Relaxed structures from a DFT study of C on Si's site at the Lomer edge dislocation in Si (Fd-3m)

They can include metastable forms and reference structures, such as a clean host or a free molecule. Learned potentials proposed many of the starting structures, and made any amorphous part.

The defect in the dipole's cell (CSi559), relaxed in r2SCAN:
560
Lattice="19.118 -19.3038 -1.9265 19.1181 19.3038 1.9234 0 0 15.3992" pbc="T T T"
Si 29.441 -4.416 -0.28
Si 27.426 -5.941 -0.078
Si 31.867 -0.66 -0.062
Si 19.194 -17.253 -0.003
Si 17.37 -15.865 -0.01
Si 21.213 -15.866 -0.002
Si 15.892 -11.69 -0.003
Si 19.627 -11.745 -0.003
Si 23.474 -11.726 -0.001
Si 12.128 -11.564 -0.001
Si 25.455 -10.356 -0.003
Si 10.198 -10.296 -0.001
Si 14.051 -10.299 -0.001
Si 17.781 -10.326 -0.002
Si 21.551 -10.347 -0.002
Si 8.278 -6.474 0
Si 12.118 -6.474 0
Si 15.828 -6.313 0
Si 19.534 -6.196 -0.001
Si 23.408 -6.163 -0.003
Si 31.298 -6.02 -0.026
Si 10.198 -5.238 0
Si 6.496 -5.023 0
Si 13.9 -5.025 0
Si 17.579 -4.818 0
Si 21.398 -4.806 -0.001
Si 33.365 -4.758 -0.001
Si 25.301 -4.73 -0.012
Si 9.002 -1.243 0
Si 11.384 -1.244 0
Si 5.409 -0.764 0
Si 14.972 -0.764 0
Si 1.534 -0.712 -0.001
Si 18.84 -0.708 0.001
Si 22.704 -0.659 0.005
Si 35.89 -0.677 -0.006
Si 26.627 -0.524 0.008
Si 29.336 -3.098 1.815
Si 18.849 -18.595 1.924
Si 17.571 -14.501 1.917
Si 21.396 -14.494 1.923
Si 19.525 -13.116 1.92
Si 23.398 -13.129 1.923
Si 15.822 -13.005 1.921
Si 10.198 -9.016 1.925
Si 14.052 -9.016 1.925
Si 17.784 -8.99 1.924
Si 21.556 -8.955 1.922
Si 25.477 -8.893 1.902
Si 29.319 -8.904 1.913
Si 12.129 -7.75 1.925
Si 8.267 -7.749 1.925
Si 15.895 -7.627 1.925
Si 19.629 -7.565 1.923
Si 23.474 -7.563 1.92
Si 27.413 -7.415 1.878
Si 10.195 -3.992 1.925
Si 6.586 -3.721 1.925
Si 13.806 -3.723 1.925
Si 17.388 -3.461 1.924
Si 21.215 -3.435 1.923
Si 25.167 -3.336 1.915
Si 33.465 -3.348 1.919
Si 8.507 -2.477 1.925
Si 11.884 -2.477 1.925
Si 4.988 -2.098 1.926
Si 15.401 -2.098 1.924
Si 19.196 -2.053 1.924
Si 23.055 -2.019 1.922
Si 35.568 -2.026 1.922
Si 27.064 -1.892 1.905
Si 31.562 -1.903 1.925
Si 7.938 1.899 1.925
Si 12.446 1.898 1.925
Si 3.937 2.023 1.925
Si 16.446 2.024 1.925
Si 20.302 2.059 1.927
Si 24.09 2.111 1.933
Si 34.494 2.064 1.9
Si 30.997 2.443 1.908
Si 27.614 2.476 1.922
Si 10.193 3.116 1.925
Si 6.043 3.347 1.924
Si 14.341 3.346 1.926
Si 18.286 3.44 1.926
Si 22.107 3.47 1.929
Si 25.696 3.724 1.925
Si 32.912 3.702 1.916
Si 29.317 3.974 1.915
Si 8.262 7.494 1.924
Si 12.133 7.49 1.925
Si 16.042 7.569 1.927
Si 19.882 7.564 1.926
Si 23.615 7.625 1.925
Si 27.384 7.742 1.923
Si 10.2 8.939 1.922
Si 14.065 8.934 1.927
Si 17.96 8.956 1.926
Si 21.726 8.986 1.925
Si 25.461 9.007 1.924
Si 23.689 12.992 1.924
Si 16.136 13.127 1.928
Si 19.988 13.107 1.924
Si 18.125 14.494 1.926
Si 21.937 14.486 1.924
Si 19.2 -17.25 3.85
Si 21.218 -15.863 3.85
Si 17.386 -15.849 3.849
Si 15.892 -11.692 3.849
Si 19.626 -11.748 3.848
Si 23.481 -11.715 3.842
Si 12.129 -11.568 3.849
Si 10.199 -10.298 3.849
Si 14.051 -10.302 3.849
Si 17.781 -10.327 3.849
Si 21.55 -10.347 3.847
Si 25.464 -10.338 3.836
Si 8.277 -6.473 3.85
Si 12.117 -6.474 3.849
Si 15.827 -6.313 3.849
Si 19.531 -6.197 3.848
Si 23.401 -6.161 3.846
Si 27.362 -6.018 3.836
Si 31.277 -6.028 3.839
Si 10.197 -5.239 3.85
Si 6.494 -5.023 3.85
Si 13.9 -5.025 3.849
Si 17.578 -4.818 3.849
Si 21.395 -4.806 3.848
Si 25.293 -4.731 3.843
Si 33.341 -4.74 3.846
Si 29.318 -4.56 3.796
Si 9.004 -1.242 3.849
Si 14.976 -0.764 3.849
Si 18.847 -0.709 3.849
Si 22.721 -0.667 3.848
Si 35.904 -0.671 3.846
Si 26.669 -0.55 3.841
Si 31.962 -0.551 3.848
Si 12.841 0.547 3.85
Si 16.782 0.67 3.849
Si 20.656 0.712 3.849
Si 24.53 0.764 3.846
Si 34.092 0.757 3.846
Si 28.119 1.242 3.846
Si 30.501 1.235 3.848
Si 10.194 4.579 3.85
Si 6.172 4.747 3.849
Si 25.608 5.023 3.85
Si 33.014 5.007 3.842
Si 29.318 5.224 3.841
Si 8.234 6.046 3.849
Si 12.156 6.043 3.85
Si 23.681 6.311 3.85
Si 27.398 6.464 3.846
Si 31.235 6.463 3.845
Si 21.728 10.321 3.849
Si 25.463 10.291 3.849
Si 14.06 10.379 3.844
Si 19.884 11.742 3.85
Si 23.62 11.679 3.849
Si 12.135 11.839 3.836
Si 22.121 15.844 3.849
Si 18.295 15.867 3.85
Si 20.31 17.249 3.849
Si 11.386 -1.244 3.85
Si 5.413 -0.764 3.85
Si 1.542 -0.71 3.85
Si 7.547 0.548 3.85
Si 3.605 0.67 3.85
Si 14.217 4.745 3.85
Si 18.111 4.81 3.851
Si 21.925 4.822 3.854
Si 16.11 6.17 3.852
Si 19.975 6.199 3.852
Si 17.963 10.346 3.851
Si 16.047 11.731 3.852
Si 18.849 -18.596 5.774
Si 17.572 -14.501 5.78
Si 21.402 -14.488 5.774
Si 19.526 -13.115 5.776
Si 23.406 -13.117 5.773
Si 15.823 -13.004 5.777
Si 10.198 -9.016 5.774
Si 14.051 -9.015 5.773
Si 17.783 -8.989 5.774
Si 21.554 -8.954 5.773
Si 25.459 -8.916 5.773
Si 29.314 -8.914 5.773
Si 12.129 -7.75 5.774
Si 8.267 -7.749 5.774
Si 15.894 -7.627 5.774
Si 19.627 -7.565 5.773
Si 23.472 -7.562 5.773
Si 27.385 -7.462 5.773
Si 10.196 -3.992 5.774
Si 6.586 -3.721 5.774
Si 13.806 -3.723 5.774
Si 17.389 -3.461 5.773
Si 21.216 -3.436 5.773
Si 25.166 -3.339 5.773
Si 33.467 -3.345 5.773
Si 29.319 -3.108 5.773
Si 8.508 -2.477 5.774
Si 11.885 -2.478 5.775
Si 4.989 -2.098 5.775
Si 15.402 -2.098 5.774
Si 19.197 -2.053 5.774
Si 23.057 -2.02 5.773
Si 35.571 -2.023 5.772
Si 27.062 -1.893 5.773
Si 31.57 -1.898 5.773
Si 7.94 1.9 5.775
Si 12.448 1.899 5.775
Si 3.94 2.025 5.775
Si 16.449 2.023 5.774
Si 20.307 2.055 5.774
Si 24.107 2.095 5.773
Si 34.52 2.091 5.772
Si 27.623 2.475 5.773
Si 31 2.469 5.773
Si 10.193 3.118 5.775
Si 6.046 3.349 5.775
Si 14.342 3.347 5.775
Si 18.29 3.439 5.775
Si 22.119 3.459 5.773
Si 25.702 3.72 5.773
Si 32.923 3.713 5.773
Si 29.314 3.986 5.773
Si 8.261 7.499 5.771
Si 12.13 7.496 5.772
Si 16.036 7.577 5.774
Si 19.88 7.567 5.775
Si 23.616 7.625 5.773
Si 27.389 7.737 5.773
Si 10.195 8.946 5.769
Si 14.056 8.946 5.773
Si 17.957 8.958 5.776
Si 21.726 8.986 5.774
Si 25.465 9.004 5.773
Si 23.685 12.993 5.773
Si 16.115 13.137 5.774
Si 19.98 13.11 5.774
Si 18.116 14.497 5.774
Si 21.932 14.487 5.774
Si 19.195 -17.252 7.699
Si 17.371 -15.865 7.706
Si 21.215 -15.863 7.697
Si 15.892 -11.689 7.701
Si 19.628 -11.744 7.7
Si 23.481 -11.715 7.704
Si 12.128 -11.564 7.7
Si 10.198 -10.296 7.699
Si 14.051 -10.299 7.699
Si 17.782 -10.325 7.7
Si 21.552 -10.345 7.699
Si 25.465 -10.338 7.71
Si 8.277 -6.474 7.699
Si 12.117 -6.474 7.699
Si 15.827 -6.313 7.699
Si 19.531 -6.196 7.698
Si 23.401 -6.161 7.7
Si 27.362 -6.018 7.709
Si 31.277 -6.028 7.707
Si 10.197 -5.239 7.699
Si 6.494 -5.023 7.699
Si 13.9 -5.025 7.699
Si 17.579 -4.818 7.698
Si 21.395 -4.806 7.698
Si 25.293 -4.732 7.702
Si 33.341 -4.74 7.7
Si 29.319 -4.56 7.749
Si 9.004 -1.242 7.699
Si 11.386 -1.244 7.699
Si 5.413 -0.764 7.7
Si 14.976 -0.764 7.698
Si 1.542 -0.71 7.7
Si 18.847 -0.709 7.698
Si 22.721 -0.667 7.698
Si 35.904 -0.672 7.698
Si 26.67 -0.55 7.704
Si 31.962 -0.551 7.698
Si 7.547 0.548 7.699
Si 12.841 0.547 7.699
Si 3.605 0.67 7.7
Si 16.783 0.669 7.699
Si 20.656 0.711 7.698
Si 24.53 0.764 7.7
Si 34.092 0.757 7.698
Si 28.119 1.242 7.699
Si 30.501 1.235 7.697
Si 10.193 4.583 7.699
Si 14.215 4.747 7.699
Si 6.173 4.75 7.699
Si 18.109 4.812 7.698
Si 21.926 4.821 7.694
Si 25.608 5.024 7.696
Si 33.015 5.008 7.703
Si 29.318 5.224 7.704
Si 12.154 6.048 7.699
Si 8.233 6.051 7.699
Si 16.107 6.174 7.699
Si 19.975 6.198 7.697
Si 23.681 6.312 7.697
Si 27.399 6.464 7.7
Si 31.235 6.463 7.699
Si 21.727 10.322 7.698
Si 25.462 10.291 7.697
Si 14.056 10.38 7.699
Si 17.957 10.35 7.699
Si 16.04 11.737 7.7
Si 19.882 11.742 7.699
Si 23.618 11.679 7.697
Si 12.129 11.835 7.699
Si 22.121 15.844 7.699
Si 18.295 15.867 7.699
Si 20.311 17.25 7.698
Si 18.84 -18.597 9.623
Si 17.571 -14.5 9.625
Si 21.395 -14.494 9.623
Si 19.525 -13.115 9.624
Si 23.398 -13.128 9.623
Si 15.82 -13.005 9.625
Si 10.197 -9.015 9.624
Si 14.052 -9.014 9.624
Si 17.784 -8.988 9.624
Si 21.557 -8.954 9.624
Si 25.477 -8.893 9.644
Si 29.319 -8.904 9.632
Si 8.266 -7.749 9.624
Si 12.128 -7.749 9.624
Si 15.895 -7.626 9.624
Si 19.629 -7.564 9.623
Si 23.475 -7.562 9.626
Si 10.195 -3.992 9.624
Si 6.585 -3.722 9.624
Si 13.805 -3.723 9.624
Si 17.388 -3.461 9.623
Si 21.215 -3.435 9.623
Si 25.167 -3.336 9.63
Si 33.465 -3.348 9.627
Si 8.507 -2.477 9.623
Si 11.884 -2.478 9.624
Si 4.988 -2.098 9.624
Si 15.401 -2.098 9.623
Si 19.196 -2.053 9.623
Si 23.055 -2.019 9.624
Si 35.568 -2.027 9.623
Si 27.064 -1.892 9.64
Si 31.562 -1.903 9.62
Si 7.938 1.9 9.624
Si 12.446 1.899 9.623
Si 3.937 2.024 9.625
Si 16.446 2.024 9.622
Si 20.302 2.058 9.619
Si 24.09 2.111 9.614
Si 34.494 2.064 9.644
Si 30.998 2.443 9.637
Si 27.615 2.476 9.622
Si 10.192 3.118 9.623
Si 6.044 3.349 9.624
Si 14.34 3.347 9.623
Si 18.286 3.44 9.621
Si 22.107 3.47 9.619
Si 25.696 3.725 9.62
Si 32.913 3.702 9.629
Si 29.318 3.974 9.63
Si 8.262 7.499 9.627
Si 12.13 7.496 9.627
Si 16.036 7.576 9.624
Si 19.881 7.564 9.621
Si 23.614 7.625 9.621
Si 27.384 7.742 9.623
Si 10.195 8.946 9.63
Si 14.057 8.945 9.626
Si 17.958 8.957 9.622
Si 21.726 8.986 9.622
Si 25.461 9.007 9.622
Si 23.686 12.993 9.622
Si 16.115 13.137 9.625
Si 19.98 13.109 9.623
Si 18.116 14.497 9.623
Si 21.933 14.487 9.623
Si 27.414 -7.415 9.667
Si 29.336 -3.098 9.731
Si 19.192 -17.254 11.548
Si 17.372 -15.861 11.548
Si 21.212 -15.866 11.547
Si 15.892 -11.689 11.549
Si 19.626 -11.745 11.548
Si 23.474 -11.725 11.547
Si 12.127 -11.563 11.549
Si 25.455 -10.356 11.549
Si 10.197 -10.296 11.549
Si 14.05 -10.299 11.549
Si 17.781 -10.325 11.549
Si 21.551 -10.347 11.548
Si 8.278 -6.474 11.549
Si 12.117 -6.474 11.549
Si 15.827 -6.313 11.549
Si 19.534 -6.196 11.548
Si 23.409 -6.162 11.549
Si 10.197 -5.238 11.549
Si 6.496 -5.023 11.549
Si 13.9 -5.024 11.549
Si 17.579 -4.817 11.548
Si 21.399 -4.806 11.548
Si 33.365 -4.759 11.547
Si 9.002 -1.243 11.548
Si 11.384 -1.244 11.549
Si 5.409 -0.764 11.549
Si 14.972 -0.764 11.547
Si 18.839 -0.708 11.547
Si 22.704 -0.66 11.542
Si 26.627 -0.524 11.538
Si 7.545 0.548 11.549
Si 12.839 0.548 11.548
Si 3.6 0.669 11.55
Si 16.778 0.671 11.547
Si 20.645 0.718 11.545
Si 24.496 0.789 11.543
Si 10.194 4.579 11.549
Si 6.171 4.747 11.549
Si 14.216 4.744 11.548
Si 18.11 4.81 11.547
Si 21.923 4.823 11.546
Si 25.604 5.027 11.545
Si 29.314 5.229 11.548
Si 8.233 6.046 11.55
Si 12.156 6.043 11.549
Si 16.11 6.17 11.547
Si 19.973 6.2 11.547
Si 23.678 6.314 11.546
Si 27.394 6.467 11.547
Si 31.233 6.465 11.548
Si 17.963 10.344 11.547
Si 21.728 10.32 11.547
Si 25.461 10.291 11.547
Si 16.047 11.731 11.546
Si 19.884 11.741 11.548
Si 23.619 11.68 11.547
Si 22.121 15.843 11.548
Si 18.295 15.867 11.548
Si 20.31 17.249 11.547
Si 31.298 -6.019 11.572
Si 27.427 -5.941 11.624
Si 25.302 -4.73 11.557
Si 1.535 -0.712 11.55
Si 31.866 -0.66 11.607
Si 35.89 -0.676 11.55
Si 34.041 0.708 11.574
Si 28.099 1.249 11.553
Si 30.481 1.198 11.559
Si 33.01 5.008 11.551
Si 14.061 10.379 11.555
Si 12.136 11.839 11.563
Si 29.442 -4.416 11.826
Si 18.839 -18.598 13.473
Si 17.571 -14.501 13.471
Si 21.395 -14.495 13.472
Si 19.525 -13.115 13.472
Si 23.398 -13.129 13.472
Si 15.82 -13.005 13.472
Si 10.197 -9.015 13.474
Si 14.051 -9.014 13.473
Si 17.783 -8.988 13.473
Si 21.554 -8.955 13.472
Si 25.458 -8.923 13.473
Si 29.326 -8.912 13.472
Si 8.267 -7.749 13.474
Si 12.129 -7.749 13.474
Si 15.895 -7.626 13.474
Si 19.628 -7.564 13.473
Si 23.473 -7.567 13.472
Si 27.385 -7.469 13.472
Si 10.193 -3.993 13.474
Si 6.584 -3.722 13.474
Si 13.802 -3.724 13.474
Si 17.379 -3.463 13.473
Si 21.191 -3.438 13.473
C 29.764 -3.403 13.472
Si 33.46 -3.375 13.472
Si 25.094 -3.339 13.472
Si 8.505 -2.476 13.474
Si 11.881 -2.477 13.474
Si 31.367 -2.177 13.472
Si 4.986 -2.098 13.474
Si 15.395 -2.097 13.473
Si 19.182 -2.05 13.473
Si 23.012 -2.001 13.473
Si 35.558 -2.03 13.472
Si 26.903 -1.843 13.472
Si 7.937 1.898 13.474
Si 12.446 1.898 13.474
Si 3.935 2.022 13.474
Si 16.446 2.023 13.473
Si 20.301 2.058 13.473
Si 24.087 2.113 13.473
Si 34.498 2.067 13.471
Si 30.985 2.448 13.472
Si 27.606 2.487 13.472
Si 10.192 3.116 13.474
Si 6.043 3.347 13.474
Si 14.341 3.346 13.474
Si 18.286 3.441 13.473
Si 22.105 3.472 13.473
Si 25.688 3.732 13.472
Si 32.909 3.699 13.472
Si 29.311 3.982 13.472
Si 8.262 7.494 13.475
Si 12.133 7.49 13.474
Si 16.042 7.569 13.472
Si 19.882 7.564 13.473
Si 23.614 7.624 13.472
Si 27.384 7.742 13.472
Si 10.2 8.939 13.477
Si 14.065 8.934 13.472
Si 17.959 8.956 13.473
Si 21.726 8.986 13.472
Si 25.461 9.007 13.473
Si 23.688 12.992 13.473
Si 16.137 13.126 13.471
Si 19.988 13.107 13.473
Si 18.125 14.494 13.472
Si 21.936 14.487 13.473
Si 7.545 0.547 15.399
Si 12.839 0.548 15.399
Si 3.6 0.668 15.399
Si 16.778 0.671 15.399
Si 20.645 0.718 15.401
Si 34.041 0.708 15.37
Si 24.497 0.79 15.403
Si 28.1 1.248 15.391
Si 30.481 1.197 15.385
Si 10.194 4.578 15.399
Si 6.171 4.746 15.399
Si 14.217 4.744 15.399
Si 18.11 4.81 15.399
Si 21.923 4.823 15.401
Si 25.604 5.027 15.4
Si 33.01 5.007 15.393
Si 29.314 5.229 15.396
Si 8.233 6.044 15.399
Si 12.156 6.041 15.399
Si 16.11 6.169 15.399
Si 19.974 6.2 15.399
Si 23.678 6.315 15.399
Si 27.394 6.467 15.397
Si 31.233 6.465 15.396
Si 17.966 10.344 15.399
Si 21.73 10.319 15.398
Si 25.462 10.291 15.398
Si 14.074 10.36 15.399
Si 16.051 11.73 15.399
Si 19.887 11.741 15.399
Si 23.62 11.68 15.398
Si 12.162 11.816 15.399
Si 22.118 15.842 15.398
Si 18.288 15.861 15.399
Si 20.304 17.248 15.398
